Relaxed surfaces of KCo3Os4O12 (Im-3)

Miller indices refer to the conventional cell with roughly a = 7.5 Å. A slab's termination, or an adsorbate's site, needn't be the most stable one. Unless it was free, the lattice is the bulk crystal's, which may come from another functional.

A (310) slab (15 Co, 5 K, 60 O and 20 Os atoms, net moment 10.7 μB), relaxed in r2SCAN with the first 40 atoms held:
100
Lattice="7.4773 0 0 -3.7387 11.8227 0 0 0 27.2745" pbc="T T F"
Os 1.869 0 11.755
Os 5.608 0 11.755
Co 0 5.911 11.755
Co 3.739 5.911 11.755
O 0 0.308 12.401
O -1.373 8.174 12.509
O 1.373 8.174 12.509
O 3.739 4.18 12.605
O 2.385 1.617 12.817
O 5.093 1.617 12.817
Os 1.869 3.547 12.937
Os 5.608 3.547 12.937
Co 0 9.458 12.937
K 3.739 9.458 12.937
O -1.354 5.477 13.058
O 1.354 5.477 13.058
O 0 2.913 13.269
O -1.373 10.743 13.365
O 1.373 10.743 13.365
O 3.739 6.786 13.474
Co 0 1.182 14.12
Co 3.739 1.182 14.12
Os -1.869 7.094 14.12
Os 1.869 7.094 14.12
O 0 7.401 14.765
O 2.365 3.445 14.874
O 5.112 3.445 14.874
O 3.739 11.274 14.97
O -2.385 8.71 15.181
O 2.385 8.71 15.181
K 0 4.729 15.302
Co 3.739 4.729 15.302
Os -1.869 10.64 15.302
Os 1.869 10.64 15.302
O 2.385 0.748 15.422
O 5.093 0.748 15.422
O 0 10.007 15.634
O 2.365 6.014 15.73
O 5.112 6.014 15.73
O 0 2.057 15.838
K 0.007 7.308 7.673
O 2.343 5.943 7.894
O 5.14 5.89 7.918
O 0.082 1.634 7.962
O 2.395 11.234 8.045
Os 1.914 1.263 8.217
O -2.044 11.172 8.18
Co 3.724 7.1 8.279
O 3.828 0.732 8.415
Os 5.758 1.167 8.359
O 2.252 3.141 8.44
O 5.328 3.083 8.495
O -2.45 8.434 8.726
O 2.488 8.492 8.727
O 0.018 4.67 8.823
Co 3.817 10.14 8.786
Os 1.881 4.794 9.284
Os 5.654 4.754 9.279
Co -0.439 10.733 9.325
O 3.75 5.009 10.008
O -0.014 8.882 10.015
O 1.388 1.157 10.315
O 6.112 1.213 10.261
O 1.381 6.389 10.439
O -1.401 6.361 10.462
Os -1.875 8.266 10.549
Os 1.87 8.331 10.531
K 3.743 2.423 10.575
Co 0.041 2.452 10.645
O -2.284 10.207 10.667
O 2.371 10.23 10.717
O 1.376 3.717 11.018
O 6.122 3.73 11.038
O 3.725 7.688 10.973
O -0.004 11.572 11.101
Co 3.733 7.861 16.444
Os 1.876 2.331 16.49
Os 5.601 2.327 16.492
Co 0.029 8.284 16.451
O 3.739 2.473 17.2
O 0.009 6.485 17.193
O -2.283 10.479 17.27
O 2.273 10.482 17.274
Co 3.741 11.743 17.683
O 5.833 4.048 17.782
O 1.644 4.054 17.779
Os -1.872 6.276 17.767
Os 1.871 6.266 17.773
O 1.31 1.363 18.07
O 6.169 1.359 18.072
O 0.007 9.093 18.158
K -0.001 11.813 18.228
Co -0.001 2.907 18.252
Co 3.745 3.951 18.317
O 3.737 5.791 18.327
Os -1.94 8.721 18.289
Os 1.964 8.725 18.307
O 3.748 8.807 18.794
O -1.533 7.125 19.393
O 1.547 7.15 19.387

A (100) slab (9 Co, 3 K, 36 O and 12 Os atoms, net moment 1 μB), relaxed in r2SCAN:
60
Lattice="7.4773 0 0 0 7.4773 0 0 0 26.776" pbc="T T F"
O 6.931 3.739 6.902
K 2.148 3.739 7.711
O 0.078 1.327 8.08
O 4.68 3.739 8.057
O 0.078 6.15 8.08
Os 6.191 2.504 8.214
Os 6.191 4.974 8.214
Co 0.788 0 9.283
Co 3.915 0 9.609
O 5.246 1.447 9.618
O 5.246 6.03 9.618
O 2.44 1.27 9.719
O 2.44 6.208 9.719
Co 0.041 3.739 9.934
O 1.686 3.739 10.847
O 0.138 1.422 11.01
O 0.138 6.055 11.01
O 6.146 3.739 11.19
Os 2.037 1.857 11.477
Os 5.729 1.855 11.51
Os 2.037 5.62 11.477
Os 5.729 5.622 11.51
O 5.211 0 11.974
O 3.876 2.339 12.003
O 3.876 5.138 12.003
O 2.422 0 12.091
K 0.124 0 13.388
Co 3.858 0 13.388
O 6.244 2.292 13.388
O 1.534 2.406 13.388
Co 0.106 3.739 13.388
Co 3.781 3.739 13.388
O 1.534 5.071 13.388
O 6.244 5.186 13.388
O 2.422 0 14.685
O 5.211 0 14.802
O 3.876 2.339 14.773
O 3.876 5.138 14.773
Os 2.037 1.857 15.299
Os 5.729 1.855 15.266
Os 2.037 5.62 15.299
Os 5.729 5.622 15.266
O 6.146 3.739 15.586
O 0.138 1.422 15.766
O 0.138 6.055 15.766
O 1.686 3.739 15.929
Co 0.041 3.739 16.842
O 2.44 1.27 17.057
O 2.44 6.208 17.057
Co 3.915 0 17.167
O 5.246 1.447 17.158
O 5.246 6.03 17.158
Co 0.788 0 17.493
Os 6.191 2.504 18.562
Os 6.191 4.974 18.562
O 0.078 1.327 18.696
O 4.68 3.739 18.719
O 0.078 6.15 18.696
K 2.148 3.739 19.065
O 6.931 3.739 19.874

A (301) slab (15 Co, 5 K, 60 O and 20 Os atoms, net moment 10.3 μB), relaxed in r2SCAN with the first 37 atoms held:
100
Lattice="7.4773 0 0 3.7387 11.8227 0 0 0 27.1418" pbc="T T F"
O 1.373 0.428 11.532
O 6.104 0.428 11.532
Os 1.869 2.365 11.635
Os 5.608 2.365 11.635
Co 3.739 8.276 11.635
Co 7.477 8.276 11.635
O 2.365 4.301 11.737
O 5.112 4.301 11.737
O 6.123 9.579 12.069
O 8.831 9.579 12.069
O 7.477 2.697 12.268
O 3.739 6.557 12.509
Co 0 0 12.817
K 3.739 0 12.817
Os 1.869 5.911 12.817
Os 5.608 5.911 12.817
O 7.477 5.265 13.124
O 3.739 9.126 13.365
O 2.385 2.244 13.565
O 5.093 2.244 13.565
O 6.104 7.522 13.897
O 8.851 7.522 13.897
Co 3.739 3.547 13.999
Co 7.477 3.547 13.999
Os 5.608 9.458 13.999
Os 9.347 9.458 13.999
O 5.112 11.395 14.101
O 9.843 11.395 14.101
O 2.385 4.85 14.433
O 5.093 4.85 14.433
O 7.477 9.79 14.633
O 7.477 1.828 14.874
Os 1.869 1.182 15.181
Os 5.608 1.182 15.181
K 3.739 7.094 15.181
Co 7.477 7.094 15.181
O 3.739 0.536 15.489
O 5.22 6.012 7.491
K 3.766 9.706 7.548
O 2.293 6.005 7.557
O 7.438 4.355 8.141
Os 5.603 4.353 8.423
Os 1.809 4.285 8.489
O 3.714 3.986 8.716
O 7.449 7.12 8.782
O 4.967 11.691 8.907
O 9.784 11.788 8.899
Co 7.514 1.271 9.22
Os 5.589 6.769 9.19
Os 9.303 6.765 9.157
O 5.711 9.014 9.231
O 9.329 8.962 9.159
Co 7.534 9.209 9.161
Co 4.547 1.12 9.534
O 5.942 2.579 9.542
O 1.358 2.634 9.691
O 3.728 6.831 9.878
O 7.416 11.213 9.952
Os 9.4 10.596 10.415
Os 5.502 10.678 10.381
Co 3.759 4.948 10.511
K 7.45 4.734 10.707
O 3.742 9.973 10.779
O 3.707 2.038 11.039
O 6.099 6.985 11.219
O 8.894 6.984 11.18
O 7.466 4.413 15.724
O 5.095 9.306 15.883
O 9.883 9.283 15.912
O 2.314 2.762 16.328
O 5.138 2.754 16.337
Co 3.73 10.557 16.27
Co 7.481 10.619 16.336
Os 1.822 4.707 16.427
Os 5.614 4.676 16.372
O 6.059 6.66 16.441
O 8.9 6.669 16.419
O 1.338 0.011 16.677
O 6.156 0.028 16.678
O 3.705 4.89 17.107
O 7.47 8.856 17.133
Os 5.596 8.316 17.601
Os 9.288 8.252 17.63
Co 3.711 2.329 17.656
O 3.692 7.652 17.952
O 7.473 11.442 18.007
O 8.688 4.699 18.195
O 5.975 4.721 18.287
O 5.283 9.901 18.474
O 9.63 9.903 18.507
Co 4.413 5.955 18.616
Co 7.423 5.987 18.643
Os 5.559 11.8 18.553
Os 9.425 11.762 18.583
O 5.127 1.645 18.863
O 2.342 1.712 18.867
O 8.659 7.25 19.045
O 5.943 7.119 19.078
O 7.484 0.225 19.213
K 7.444 2.829 19.505

A (211) slab (12 Co, 4 K, 48 O and 16 Os atoms, net moment 6.3 μB), relaxed in r2SCAN with the first 31 atoms held:
80
Lattice="6.4756 0 0 0 10.5746 0 0 0 28.4787" pbc="T T F"
O 2.743 8.902 11.954
O 2.147 6.245 12.351
O 4.306 0.715 12.507
Os 1.079 2.644 12.499
Co 4.317 2.644 12.499
O 4.328 4.572 12.491
Os 1.079 7.931 12.499
Co 4.317 7.931 12.499
O 0.011 9.617 12.646
O 5.892 6.96 13.044
O 0.584 4.33 13.457
O 2.743 2.63 13.612
O 0.011 1.673 13.885
K 2.159 0 14.025
Os 5.396 0 14.025
Co 2.159 5.287 14.025
Os 5.396 5.287 14.025
O 4.306 8.902 14.165
O 1.574 7.945 14.438
O 3.733 6.245 14.593
O 4.901 3.615 15.006
O 4.306 0.957 15.404
O 0.011 9.859 15.543
Co 0 2.644 15.551
Os 3.238 2.644 15.551
O 6.464 6.003 15.559
Co 0 7.931 15.551
Os 3.238 7.931 15.551
O 2.17 4.33 15.699
O 1.574 1.673 16.096
O 2.743 9.617 16.509
K 3.892 10.294 7.172
O 5.765 1.411 7.621
O 2.03 1.507 8.037
O 6.283 9.287 8.298
Os 0.701 0.356 8.439
O 3.793 7.9 8.395
O 0.629 3.327 9.066
Co 2.63 2.853 9.348
Os 5.792 2.169 9.38
Co 2.152 7.873 9.421
O 2.178 9.836 9.403
Os 5.255 8.079 9.468
O 4.063 4.155 9.623
O 2.13 6.041 9.593
O 4.006 1.47 9.875
O 4.941 9.654 10.52
O 0.54 7.953 10.567
K 6.426 5.227 10.717
O 4.354 6.92 10.841
Os 3.222 5.301 10.909
Os 3.256 10.562 10.941
Co 0.052 0.035 10.985
O 2.169 3.606 11.182
O 5.921 2.616 11.403
O 1.618 0.975 11.519
O 4.902 7.887 16.635
K 4.322 5.258 16.942
O 2.23 6.966 16.936
Os 1.118 5.327 17.047
Os 1.037 0.034 17.206
O 0.009 3.655 17.156
Co 4.265 10.527 17.345
O 3.77 2.691 17.505
O 5.885 0.986 17.816
O 0.59 8.995 18.189
O 0.045 6.26 18.406
O 2.109 0.825 18.517
Co 2.138 2.682 18.641
Os 5.461 2.812 18.581
O 2.247 4.671 18.598
Co 2.329 8.137 18.559
Os 5.167 7.684 18.683
O 4.023 9.177 18.813
O 4.789 4.471 19.482
O 0.522 3.093 19.705
Os 3.754 5.97 19.817
Co 0.687 5.108 19.868
O 2.131 6.697 20.146
O 5.083 7.044 20.564
